Relaxed structures from a DFT study of these cases:
- Mg on Ga's site with added H near the interface of amorphous HfO2 on amorphous InGa3Zn2O8
- Mg on Ga's site near the interface of amorphous HfO2 on amorphous InGa3Zn2O8

They can include metastable forms and reference structures, such as a clean host or a free molecule. Learned potentials proposed many of the starting structures, and made any amorphous part.

A periodic cell (Ga29HHf40In10MgO160Zn20), relaxed in r2SCAN:
261
Lattice="11 0 0 0 11 0 0 0 25.96" pbc="T T T"
O 6.279 8.395 0.015
Ga 0.873 4.846 0.177
O 0.648 1.332 0.377
Ga 1.814 9.357 0.546
O 4.524 5.738 0.736
O 4.274 10.981 0.662
O 0.498 8.087 0.845
O 10.283 5.831 0.943
O 3.442 8.447 0.911
Zn 4.782 1.877 0.982
In 9.764 2.426 1.095
O 7.711 9.957 1.318
Zn 7.302 0.848 1.706
O 1.836 5.502 1.67
O 7.187 5.844 1.704
Zn 7.083 7.959 1.779
In 9.801 9.794 1.818
O 1.067 10.368 1.942
Ga 1.422 1.28 2.129
O 6.234 2.606 2.137
Zn 5.715 4.561 2.063
Ga 4.498 9.757 2.088
O 3.173 2.013 2.183
Ga 0.516 6.767 2.265
O 9.023 7.761 2.337
O 0.607 3.017 2.388
O 9.36 0.845 2.469
O 8.918 3.714 2.549
Ga 8.901 5.602 2.527
In 3.476 6.743 2.461
Zn 2.633 3.828 2.693
O 5.234 8.057 2.853
O 5.778 0.037 2.963
O 1.722 7.84 3.156
O 4.251 4.867 3.371
O 3.356 10.142 3.492
Zn 7.566 2.868 3.611
O 10.601 5.787 3.557
Zn 4.07 0.99 3.702
Ga 1.509 9.643 3.734
Ga 0.17 4.056 3.888
O 10.324 9.62 3.969
O 1.181 0.734 4.075
O 8.187 6.02 4.296
Ga 6.764 10.62 4.438
In 10.096 0.774 4.506
In 9.078 7.923 4.487
O 1.906 4.249 4.565
Ga 5.468 7.843 4.699
O 7.113 8.856 4.681
O 8.034 0.939 4.925
O 3.473 6.854 4.867
O 10.252 2.947 5.035
O 6.645 3.525 5.114
Ga 3.484 5.008 5.164
O 3.694 1.935 5.274
Ga 7.247 5.161 5.577
O 1.616 9.285 5.599
O 5.894 6.387 5.701
O 5.861 0.232 5.925
In 1.911 1.206 6.015
Ga 2.768 7.994 6.103
Zn 5.09 2.859 6.155
O 4.586 8.655 6.313
O 9.747 7.881 6.443
O 10.812 0.292 6.583
Ga 7.44 1.09 6.739
Zn 0.015 9.293 6.709
Ga 10.473 3.389 6.805
O 4.092 4.468 6.84
Ga 4.737 10.356 7.047
O 1.087 2.632 7.294
O 10.521 5.13 7.307
O 7.921 5.2 7.322
Zn 5.712 7.21 7.392
O 3.025 10.951 7.391
O 6.322 2.299 7.573
O 9.104 2.313 7.557
Ga 9.109 6.643 7.658
O 2.091 7.404 7.713
O 8.283 10.748 7.775
Ga 9.883 0.64 8.202
O 7.413 7.675 8.223
Zn 0.91 5.91 8.251
O 5.732 10.381 8.566
In 7.726 3.559 8.705
O 0.424 9.747 8.698
Ga 4.253 4.575 8.76
O 4.615 6.581 8.848
Ga 7.394 9.431 8.879
Ga 2.213 10.258 8.898
Zn 1.829 2.526 8.988
Zn 5.498 1.409 9.162
O 3.8 2.782 9.174
O 10.231 6.976 9.178
Ga 2.954 7.281 9.408
O 6.019 4.544 9.616
O 2.393 5.406 9.564
O 3.4 9.078 9.679
O 2.038 0.701 9.985
O 9.905 0.962 10.036
Ga 10.608 8.694 10.01
O 7.189 1.931 10.052
In 6.34 6.585 10.21
O 8.876 9.393 10.163
O 8.831 4.073 10.508
O 6.357 8.83 10.494
O 0.995 3.008 10.658
Mg 9.559 5.853 10.706
O 1.296 7.675 10.672
O 4.915 0.62 10.836
Ga 4.798 9.805 10.778
H 0.92 6.77 10.871
Ga 8.292 0.831 11.024
Zn 0.518 0.496 11.106
In 3.406 1.905 11.239
O 8.101 6.911 11.178
Ga 1.795 4.546 11.314
Zn 7.159 3.414 11.501
O 0.206 5.456 11.61
O 3.516 3.966 11.674
Ga 7.88 8.727 11.73
O 4.992 6.681 11.817
O 0.141 9.604 11.844
In 10.156 3.12 11.968
O 7.72 10.602 12.272
O 8.257 2.04 12.509
Ga 4.646 5.081 12.533
O 4.406 9.315 12.479
Ga 1.116 8.152 12.693
O 10.918 1.291 12.773
O 2.769 0.917 12.943
O 6.172 4.132 12.901
O 2.161 6.526 13.001
O 1.306 3.709 13.236
Zn 5.628 7.992 13.213
O 10.543 7.408 13.409
Zn 10.325 10.463 13.433
O 7.518 8.194 13.458
O 9.726 4.255 13.711
Hf 0.329 5.531 13.818
Zn 3.453 10.236 13.764
Hf 7.384 0.793 14.095
Hf 1.483 1.927 14.088
O 2.029 8.732 14.255
O 4.339 5.286 14.397
Zn 8.851 7.327 14.553
O 5.688 2.044 14.663
Hf 3.166 6.948 14.798
O 8.929 10.675 14.755
Hf 5.828 4.049 14.983
O 4.89 7.999 15.011
O 0.575 10.958 15.05
O 8.408 2.143 15.321
O 6.092 10.635 15.284
O 1.687 5.594 15.398
O 2.915 2.416 15.494
O 7.426 5.068 15.508
O 0.18 2.404 15.625
O 10.133 5.92 15.582
O 3.295 10.614 15.639
Hf 9.244 4.045 15.775
Hf 9.921 0.891 16.093
Hf 4.59 1.05 16.11
O 7.923 7.809 16.219
Hf 1.465 9.534 16.233
Hf 6.177 8.879 16.438
O 2.616 7.687 16.665
O 10.958 8.098 16.693
O 5.46 3.959 16.967
Hf 1.814 3.049 17.137
O 10.989 4.153 17.129
Hf 0.706 6.223 17.082
O 10.297 10.394 17.449
O 5.464 7.196 17.535
O 5.946 1.23 17.602
O 8.477 4.304 17.664
Hf 6.891 5.677 17.741
Hf 9.152 8.511 17.742
O 7.577 9.796 17.836
O 9.487 1.827 17.88
O 3.512 1.955 17.893
O 2.219 4.854 18.036
O 5.017 9.702 17.996
O 2.218 10.066 17.957
O 1.047 1.754 18.463
Hf 3.674 8.124 18.451
O 8.255 6.88 18.7
Hf 5.306 2.894 18.766
Hf 10.036 3.658 18.908
O 10.76 5.806 18.921
O 1.65 7.55 19.034
Hf 10.085 0.406 19.23
Hf 6.422 10.965 19.206
Hf 2.697 0.538 19.31
O 6.084 4.829 19.356
O 10.138 8.505 19.546
O 3.837 6.499 19.683
O 6.934 2.134 19.778
Hf 1.776 5.647 19.929
O 4.647 0.954 19.983
O 3.273 9.452 20.13
O 8.373 10.825 20.119
O 0.791 10.837 20.191
O 0.73 3.9 20.301
O 8.85 4.548 20.263
O 9.881 2.078 20.434
O 4.238 3.466 20.423
Hf 9.469 6.523 20.451
Hf 0.98 8.81 20.541
O 6.158 9.774 20.933
O 2.381 1.648 21.11
Hf 4.752 5.352 21.152
Hf 7.614 3.269 21.287
O 0.404 6.816 21.289
O 8.071 7.71 21.33
Hf 0.563 2.289 21.522
O 2.664 5.597 21.746
Hf 8.108 9.654 21.81
Hf 4.39 9.066 21.868
O 10.285 9.492 21.942
Hf 4.23 2.028 21.985
O 6.643 4.921 21.957
O 5.306 7.196 22.018
O 2.292 8.453 22.169
O 6.242 2.147 22.503
O 9.136 5.725 22.484
O 4.244 10.983 22.524
O 8.724 2.802 22.919
O 4.253 3.979 22.893
Hf 7.237 6.693 22.947
O 0.491 3.478 23.116
Hf 1.639 6.773 23.078
O 0.443 0.938 23.224
O 7.177 8.73 23.482
O 8.674 10.773 23.499
Hf 9.676 4.367 23.849
Hf 10.673 10.159 23.753
O 3.179 1.725 24.018
O 0.335 8.21 23.978
O 4.279 8.932 24.022
Hf 7.118 2.203 24.405
O 3.105 6.358 24.411
O 0.311 5.791 24.506
O 5.795 5.965 24.462
Hf 3.93 10.87 24.557
O 6.079 0.32 24.704
Hf 1.282 2.179 24.66
O 8.452 6.646 24.747
Hf 4.151 4.479 24.776
O 1.922 10.299 24.948
O 8.029 3.956 25.016
Hf 7.498 9.95 25.147
O 5.435 3.004 25.404
Hf 10.191 7.356 25.395
Hf 4.632 7.456 25.356
O 10.677 3.492 25.518
O 2.336 3.824 25.468
O 9.604 9.422 25.506
Zn 7.212 5.497 25.8
O 8.226 1.304 25.89

A periodic cell (Ga29HHf40In10MgO160Zn20, charge +1, net moment 1 μB), relaxed in r2SCAN:
261
Lattice="11 0 0 0 11 0 0 0 25.96" pbc="T T T"
O 6.293 8.375 0.006
Ga 0.859 4.839 0.19
O 0.629 1.319 0.366
Ga 1.809 9.341 0.547
O 4.516 5.726 0.729
O 4.266 10.973 0.657
O 0.519 8.048 0.829
O 3.446 8.439 0.91
Zn 4.765 1.871 0.98
O 10.268 5.822 0.953
In 9.739 2.418 1.086
O 7.693 9.948 1.326
Zn 7.281 0.84 1.71
O 1.825 5.487 1.683
O 7.176 5.84 1.707
Zn 7.072 7.949 1.785
In 9.784 9.792 1.827
O 1.043 10.349 1.94
Ga 1.401 1.267 2.12
O 6.217 2.6 2.136
Zn 5.702 4.556 2.075
Ga 4.484 9.75 2.089
O 3.153 2.002 2.176
Ga 0.505 6.757 2.275
O 9.02 7.761 2.337
O 0.586 3.002 2.381
O 9.343 0.84 2.466
Ga 8.892 5.593 2.527
In 3.463 6.736 2.457
O 8.907 3.705 2.554
Zn 2.617 3.814 2.695
O 5.216 8.046 2.863
O 5.76 0.031 2.964
O 1.712 7.833 3.161
O 4.23 4.866 3.376
O 3.342 10.138 3.491
Zn 7.552 2.857 3.61
O 10.588 5.777 3.565
Zn 4.053 0.988 3.693
Ga 1.502 9.635 3.741
Ga 0.147 4.04 3.88
O 10.304 9.614 3.986
O 1.168 0.722 4.072
O 8.17 6.022 4.294
Ga 6.742 10.614 4.44
In 10.08 0.769 4.501
In 9.053 7.923 4.492
O 1.884 4.213 4.572
Ga 5.441 7.84 4.709
O 7.088 8.853 4.695
O 8.013 0.939 4.918
O 3.44 6.839 4.896
O 10.234 2.934 5.036
O 6.626 3.524 5.108
Ga 3.449 4.995 5.167
O 3.687 1.937 5.267
Ga 7.224 5.162 5.567
O 1.605 9.277 5.611
O 5.88 6.391 5.716
O 5.848 0.223 5.935
In 1.898 1.224 6.002
Zn 5.075 2.867 6.147
Ga 2.73 7.969 6.135
O 4.551 8.647 6.33
O 9.698 7.892 6.467
O 10.792 0.295 6.577
Ga 7.43 1.092 6.727
Zn 10.99 9.297 6.688
Ga 10.457 3.371 6.803
O 4.068 4.466 6.851
Ga 4.711 10.352 7.046
O 1.074 2.629 7.304
O 10.516 5.12 7.292
O 7.918 5.176 7.307
Zn 5.628 7.189 7.406
O 3.015 10.989 7.402
O 6.31 2.301 7.565
O 9.091 2.299 7.569
Ga 9.12 6.596 7.643
O 2.031 7.394 7.748
O 8.268 10.738 7.761
Ga 9.875 0.616 8.204
Zn 0.904 5.853 8.272
O 7.354 7.609 8.271
O 5.721 10.361 8.567
In 7.712 3.562 8.69
O 0.407 9.782 8.691
Ga 4.202 4.586 8.767
Ga 7.391 9.403 8.814
O 4.532 6.594 8.881
Ga 2.199 10.282 8.897
Zn 1.805 2.51 9.004
Zn 5.482 1.413 9.13
O 3.78 2.776 9.193
O 10.176 6.926 9.206
Ga 2.848 7.303 9.478
O 6.004 4.562 9.614
O 2.376 5.355 9.573
O 3.406 9.103 9.645
O 2.026 0.716 10.02
O 9.861 0.943 10.048
O 7.165 1.95 10.046
Ga 10.685 8.641 9.99
O 8.911 9.33 10.093
In 6.284 6.602 10.184
O 8.796 4.091 10.533
O 6.37 8.824 10.481
O 0.842 3.055 10.603
Mg 9.513 5.85 10.744
O 1.292 7.724 10.684
Ga 4.803 9.809 10.721
O 4.971 0.617 10.83
Ga 8.249 0.838 11.018
Zn 0.481 0.465 11.102
H 0.698 6.459 11.141
In 3.451 1.863 11.245
Ga 1.8 4.469 11.281
O 8.048 6.919 11.291
Zn 7.098 3.423 11.472
O 0.284 5.587 11.527
Ga 7.915 8.814 11.623
O 3.516 3.92 11.684
O 4.964 6.661 11.811
O 0.109 9.624 11.877
In 10.086 3.067 11.975
O 7.751 10.57 12.28
O 4.458 9.351 12.45
O 8.198 2.028 12.508
Ga 4.614 5.065 12.547
Ga 1.16 8.165 12.626
O 10.907 1.293 12.775
O 2.764 0.92 12.949
O 6.16 4.142 12.899
O 2.187 6.513 13.019
O 1.285 3.731 13.165
Zn 5.591 7.964 13.158
O 7.566 7.92 13.27
O 10.578 7.393 13.376
Zn 10.342 10.467 13.459
O 9.736 4.319 13.642
Zn 3.471 10.235 13.747
Hf 0.384 5.541 13.836
Hf 7.375 0.824 14.12
Hf 1.468 1.943 14.073
O 2.051 8.74 14.22
O 4.347 5.287 14.411
Zn 8.979 7.307 14.589
O 5.685 2.056 14.667
Hf 3.188 6.96 14.803
O 8.93 10.691 14.753
Hf 5.854 4.065 14.986
O 4.936 7.999 14.965
O 0.601 0.005 15.067
O 8.396 2.162 15.316
O 6.104 10.631 15.27
O 1.714 5.591 15.415
O 2.887 2.418 15.483
O 7.448 5.094 15.494
O 0.122 2.463 15.562
O 10.169 5.918 15.573
O 3.325 10.603 15.629
Hf 9.271 4.05 15.767
Hf 9.924 0.908 16.093
Hf 4.579 1.067 16.111
O 7.974 7.964 16.08
Hf 1.49 9.546 16.219
Hf 6.172 8.896 16.455
O 2.644 7.704 16.655
O 10.981 8.108 16.667
O 5.479 3.946 16.966
Hf 1.82 3.071 17.138
O 0.005 4.164 17.129
Hf 0.737 6.242 17.11
O 10.281 10.403 17.441
O 5.492 7.177 17.5
O 5.93 1.208 17.601
O 8.488 4.289 17.629
Hf 9.162 8.528 17.72
Hf 6.875 5.633 17.76
O 9.483 1.831 17.873
O 3.508 1.964 17.882
O 7.561 9.774 17.86
O 2.215 10.082 17.942
O 2.236 4.864 18.042
O 5.011 9.68 18.016
O 1.039 1.762 18.432
Hf 3.677 8.112 18.466
O 8.265 6.88 18.619
Hf 5.296 2.875 18.78
Hf 10.039 3.657 18.904
O 10.761 5.805 18.913
O 1.648 7.537 19.01
Hf 10.073 0.406 19.233
Hf 6.412 10.958 19.229
Hf 2.68 0.544 19.309
O 6.081 4.804 19.368
O 10.139 8.507 19.525
O 3.843 6.497 19.692
O 6.926 2.115 19.777
Hf 1.773 5.641 19.944
O 4.63 0.95 19.978
O 3.249 9.441 20.125
O 8.369 10.82 20.124
O 8.823 4.551 20.223
O 0.783 10.833 20.173
O 0.723 3.9 20.292
O 9.872 2.083 20.43
O 4.224 3.461 20.426
Hf 9.464 6.522 20.431
Hf 0.976 8.808 20.539
O 6.15 9.775 20.953
O 2.359 1.657 21.104
Hf 4.74 5.342 21.178
Hf 7.612 3.263 21.286
O 0.4 6.815 21.273
O 8.056 7.702 21.298
Hf 0.544 2.299 21.539
O 2.655 5.595 21.753
Hf 8.113 9.642 21.814
Hf 4.374 9.059 21.874
O 10.288 9.489 21.934
Hf 4.21 2.026 21.997
O 6.636 4.908 21.958
O 5.305 7.192 22.021
O 2.28 8.447 22.171
O 9.139 5.712 22.438
O 6.229 2.143 22.491
O 4.213 10.978 22.516
O 8.709 2.819 22.924
O 4.243 3.979 22.898
Hf 7.244 6.679 22.934
O 0.468 3.492 23.122
Hf 1.625 6.767 23.09
O 0.435 0.937 23.221
O 7.227 8.698 23.497
O 8.676 10.767 23.498
Hf 10.671 10.154 23.756
Hf 9.641 4.397 23.875
O 3.16 1.722 24.015
O 0.31 8.197 23.969
O 4.287 8.929 24.017
Hf 7.103 2.187 24.4
O 3.102 6.36 24.407
O 0.309 5.788 24.518
O 5.798 5.957 24.457
Hf 3.912 10.866 24.555
O 6.063 0.303 24.684
Hf 1.262 2.188 24.66
O 8.489 6.528 24.715
Hf 4.141 4.474 24.788
O 1.91 10.275 24.943
O 8.017 3.914 25.053
Hf 7.495 9.955 25.157
O 5.418 2.988 25.396
Hf 10.181 7.35 25.402
Hf 4.637 7.451 25.351
O 10.663 3.49 25.521
O 2.325 3.822 25.473
O 9.597 9.406 25.514
Zn 7.193 5.47 25.807
O 8.204 1.265 25.883

A periodic cell (Ga29HHf40In10MgO160Zn20, charge +1, net moment 1 μB), relaxed in r2SCAN:
261
Lattice="11 0 0 0 11 0 0 0 25.96" pbc="T T T"
O 6.284 8.403 -0.001
Ga 0.863 4.871 0.18
O 0.625 1.362 0.407
Ga 1.807 9.381 0.553
O 4.282 0 0.665
O 4.516 5.761 0.723
O 0.505 8.099 0.837
O 3.443 8.471 0.911
Zn 4.761 1.9 0.971
O 10.267 5.861 0.959
In 9.738 2.46 1.11
O 7.706 9.976 1.313
Zn 7.291 0.868 1.703
O 1.821 5.537 1.674
O 7.192 5.876 1.696
Zn 7.085 7.988 1.772
In 9.788 9.826 1.836
Zn 5.718 4.579 1.999
O 1.037 10.382 1.956
Ga 1.407 1.308 2.139
O 6.215 2.627 2.136
Ga 4.509 9.783 2.092
O 3.158 2.041 2.181
Ga 0.495 6.8 2.275
O 0.608 3.06 2.426
In 3.471 6.787 2.422
O 9.028 7.806 2.362
O 9.347 0.873 2.487
Ga 8.891 5.627 2.537
O 8.898 3.736 2.592
Zn 2.597 3.861 2.666
O 5.263 8.089 2.842
O 5.789 0.064 2.97
O 1.703 7.871 3.171
O 4.252 4.861 3.303
O 3.359 10.195 3.486
Zn 7.494 2.928 3.626
O 10.576 5.824 3.577
Zn 4.096 1.044 3.69
Ga 1.522 9.684 3.73
Ga 0.169 4.105 3.916
O 10.283 9.666 4.04
O 1.168 0.768 4.076
O 8.149 6.071 4.306
In 10.075 0.821 4.52
In 9.052 7.96 4.511
Ga 6.75 10.636 4.453
O 1.896 4.382 4.609
Ga 5.474 7.816 4.697
O 7.09 8.874 4.745
O 3.559 6.908 4.757
O 8.015 0.962 4.969
O 10.277 2.977 5.075
O 6.586 3.597 5.14
Ga 3.581 5.044 5.057
O 3.696 2.07 5.221
Ga 7.277 5.199 5.627
O 1.624 9.313 5.589
O 5.855 6.35 5.76
O 5.802 0.282 5.909
In 1.927 1.304 5.973
Ga 2.758 7.983 6.016
Zn 5.073 2.887 6.212
O 4.555 8.679 6.294
O 9.757 7.88 6.481
O 10.861 0.395 6.612
Zn 10.994 9.354 6.632
Ga 7.371 1.068 6.762
Ga 10.483 3.39 6.845
O 3.799 4.545 6.87
Ga 4.7 10.372 7.041
O 3.006 0.038 7.337
O 1.238 2.833 7.268
O 8.183 5.128 7.272
O 10.862 5.134 7.275
Zn 1.809 5.105 7.391
Zn 5.569 7.267 7.41
Ga 9.496 6.422 7.537
O 2.096 7.149 7.503
O 6.37 2.367 7.588
O 9.207 2.364 7.703
O 8.299 10.765 7.754
Ga 9.896 0.63 8.24
O 7.254 7.643 8.278
O 5.757 10.457 8.517
O 0.394 9.712 8.614
In 7.799 3.597 8.796
Ga 7.377 9.417 8.801
Ga 2.186 10.225 8.79
Ga 4.285 4.59 8.851
O 4.514 6.582 8.877
Zn 1.901 2.386 8.963
O 3.875 2.761 9.14
Zn 5.517 1.458 9.201
H 10.992 6.429 9.337
O 10.113 6.846 9.347
Ga 2.749 7.241 9.297
O 2.433 5.267 9.43
O 3.441 9.045 9.424
O 6.076 4.618 9.546
O 2.027 0.601 9.941
O 9.937 0.921 10.086
O 7.206 1.976 10.106
In 6.311 6.67 10.114
Ga 10.706 8.729 10.056
O 8.911 9.311 10.06
O 1.306 7.711 10.528
O 6.35 8.91 10.472
O 8.843 4.153 10.646
O 1.239 2.863 10.719
Ga 4.719 9.804 10.663
O 4.871 0.611 10.827
Ga 8.321 0.88 11.056
Ga 1.874 4.586 11.112
Zn 0.582 0.422 11.163
In 3.348 1.898 11.249
Mg 9.566 5.93 11.266
O 8 6.975 11.312
Zn 7.268 3.461 11.63
Ga 7.887 8.859 11.609
O 3.53 3.962 11.662
O 0.226 5.086 11.661
O 5.068 6.605 11.799
O 0.093 9.528 11.851
In 10.294 3.069 11.992
O 4.339 9.207 12.342
O 7.797 10.593 12.283
Ga 4.674 5.033 12.536
Ga 1.119 7.933 12.475
O 8.29 2.016 12.569
O 10.94 1.223 12.805
O 2.759 0.796 12.888
O 2.17 6.358 12.917
O 6.158 4.053 12.98
O 10.455 7.124 13.071
Zn 5.589 7.944 13.12
O 7.561 7.974 13.275
Zn 10.292 10.41 13.432
O 1.298 3.512 13.458
O 9.701 4.203 13.727
Zn 3.404 10.102 13.657
Hf 0.431 5.338 13.818
Hf 7.403 0.84 14.134
O 1.956 8.585 14.125
Hf 1.562 1.723 14.188
O 4.305 5.256 14.383
Zn 9.011 7.3 14.527
Hf 3.157 6.93 14.739
O 5.715 2.01 14.761
O 8.889 10.661 14.771
O 4.912 7.965 14.927
O 0.497 10.801 15.018
Hf 5.731 4.014 15.052
O 6.081 10.584 15.238
O 8.46 2.149 15.355
O 1.728 5.591 15.405
O 3.032 2.372 15.511
O 7.34 5.073 15.538
O 10.154 5.928 15.522
O 3.223 10.573 15.511
O 0.386 2.154 15.819
Hf 9.143 4.104 15.758
O 7.997 7.947 16.049
Hf 9.915 0.844 16.136
Hf 4.58 0.935 16.137
Hf 1.496 9.464 16.184
Hf 6.171 8.855 16.404
O 2.667 7.694 16.618
O 10.961 8.079 16.68
O 5.42 3.976 17.042
O 10.951 4.126 17.038
Hf 0.69 6.187 17.067
Hf 1.829 2.992 17.152
O 5.487 7.191 17.52
O 10.183 10.375 17.506
O 5.953 1.216 17.608
O 8.446 4.282 17.672
Hf 9.133 8.499 17.724
Hf 6.836 5.61 17.803
O 9.489 1.815 17.908
O 3.495 1.881 17.903
O 4.928 9.74 17.864
O 7.494 9.703 17.872
O 2.143 10.115 17.904
O 2.178 4.824 18.028
Hf 3.676 8.103 18.432
O 1.036 1.818 18.582
O 8.238 6.859 18.636
Hf 5.274 2.845 18.803
Hf 10.049 3.646 18.886
O 10.75 5.775 18.889
O 1.654 7.531 18.992
Hf 6.407 10.951 19.208
Hf 10.069 0.415 19.275
Hf 2.668 0.517 19.331
O 6.079 4.777 19.426
O 10.129 8.453 19.531
O 3.843 6.472 19.66
O 6.915 2.102 19.796
Hf 1.776 5.635 19.919
O 4.631 0.939 19.99
O 3.27 9.434 20.084
O 8.348 10.807 20.108
O 8.839 4.536 20.233
O 0.779 10.8 20.193
O 0.703 3.928 20.334
O 4.184 3.452 20.428
Hf 9.461 6.508 20.428
O 9.852 2.087 20.469
Hf 0.96 8.781 20.511
O 6.13 9.749 20.913
O 2.36 1.625 21.141
Hf 4.739 5.337 21.17
Hf 7.617 3.263 21.283
O 0.397 6.805 21.266
O 8.049 7.691 21.299
Hf 0.554 2.314 21.535
O 2.658 5.606 21.74
Hf 8.088 9.634 21.801
Hf 4.369 9.059 21.86
O 10.251 9.484 21.923
Hf 4.211 2.024 21.998
O 6.636 4.91 21.975
O 5.288 7.191 22.013
O 2.28 8.451 22.14
O 6.228 2.155 22.505
O 9.136 5.716 22.456
O 4.23 10.979 22.521
O 8.707 2.82 22.938
O 4.239 3.986 22.895
Hf 7.235 6.683 22.93
O 0.482 3.489 23.141
Hf 1.629 6.777 23.07
O 0.419 0.95 23.239
O 7.176 8.72 23.474
O 8.652 10.775 23.482
Hf 10.644 10.168 23.73
Hf 9.659 4.391 23.863
O 3.169 1.735 24.025
O 0.332 8.226 23.965
O 4.263 8.94 24.013
Hf 7.11 2.22 24.405
O 3.098 6.369 24.402
O 0.309 5.809 24.512
O 5.793 5.976 24.457
Hf 3.925 10.881 24.556
O 6.073 0.33 24.699
Hf 1.267 2.185 24.675
O 8.475 6.62 24.717
Hf 4.134 4.492 24.775
O 8.023 3.962 25.041
O 1.921 10.332 24.965
Hf 7.491 9.961 25.138
Hf 4.635 7.471 25.337
O 5.424 3.025 25.409
Hf 10.191 7.379 25.389
O 10.666 3.516 25.538
O 2.327 3.836 25.484
O 9.594 9.432 25.496
Zn 7.215 5.524 25.791
O 8.217 1.321 25.896
